Relaxed structures from a DFT study of gaseous Ni(iPr-amd); name: (N,N'-diisopropylacetamidinato)nickel

They can include metastable forms and fragments. An ion may have rearranged or come apart. Learned potentials proposed many of the starting structures.

The neutral form of Ni(iPr-amd) (8 C, 17 H, 2 N and 1 Ni atoms, doublet), relaxed in ωB97X-D3(BJ):
28
pbc="F F F"
Ni 1.878 -0.982 -0.411
C 2.58 1.9 1.687
C 1.127 1.428 1.671
C 0.724 0.834 3.026
N 0.972 0.463 0.601
C -0.177 0.136 0.021
C -1.495 0.825 0.288
N -0.057 -0.88 -0.826
C -1.116 -1.358 -1.689
C -0.947 -2.864 -1.888
C -1.109 -0.622 -3.034
H 3.25 1.045 1.88
H 2.749 2.653 2.473
H 2.855 2.335 0.715
H 0.494 2.316 1.48
H 0.863 1.561 3.844
H -0.331 0.519 3.021
H 1.338 -0.055 3.241
H -2.192 0.124 0.774
H -1.376 1.699 0.939
H -1.957 1.151 -0.654
H -2.1 -1.194 -1.21
H -1.736 -3.277 -2.538
H 0.029 -3.072 -2.359
H -0.975 -3.388 -0.921
H -0.139 -0.772 -3.536
H -1.908 -0.987 -3.701
H -1.246 0.462 -2.892

The cation of Ni(iPr-amd) (8 C, 17 H, 2 N and 1 Ni atoms, charge +1, triplet), relaxed in ωB97X-D3(BJ):
28
pbc="F F F"
Ni 1.764 -0.929 -0.393
C 2.632 1.802 1.661
C 1.152 1.434 1.668
C 0.697 0.872 3.018
N 0.921 0.44 0.623
C -0.253 0.177 0.039
C -1.559 0.856 0.311
N -0.076 -0.829 -0.834
C -1.117 -1.381 -1.696
C -0.84 -2.867 -1.901
C -1.136 -0.606 -3.018
H 3.249 0.919 1.899
H 2.84 2.57 2.42
H 2.939 2.197 0.681
H 0.557 2.332 1.428
H 0.873 1.615 3.81
H -0.375 0.623 3.016
H 1.265 -0.038 3.267
H -2.221 0.171 0.864
H -1.424 1.765 0.909
H -2.06 1.12 -0.631
H -2.09 -1.26 -1.19
H -1.617 -3.317 -2.536
H 0.131 -3.011 -2.404
H -0.825 -3.406 -0.941
H -0.17 -0.709 -3.536
H -1.923 -1.007 -3.674
H -1.332 0.465 -2.862

The anion of Ni(iPr-amd) (8 C, 17 H, 2 N and 1 Ni atoms, charge -1, singlet), relaxed in ωB97X-D3(BJ):
28
pbc="F F F"
Ni -2.099 0.987 2.608
C 1.016 1.297 -2.544
C 0.113 0.124 -2.133
C 0.561 -1.161 -2.838
N 0.166 -0.088 -0.702
C -0.71 0.488 0.081
C -1.875 1.314 -0.453
N -0.665 0.396 1.423
C 0.435 -0.387 1.975
C 0.74 0.081 3.398
C 0.114 -1.887 1.944
H 2.049 1.1 -2.212
H 1.02 1.453 -3.638
H 0.686 2.231 -2.061
H -0.91 0.35 -2.499
H 0.556 -1.051 -3.937
H 1.58 -1.428 -2.512
H -0.104 -1.996 -2.564
H -1.52 2.147 -1.081
H -2.461 1.733 0.379
H -2.547 0.694 -1.068
H 1.329 -0.228 1.346
H 0.996 1.153 3.408
H 1.582 -0.488 3.831
H -0.141 -0.055 4.051
H -0.776 -2.094 2.562
H 0.957 -2.49 2.328
H -0.093 -2.195 0.908
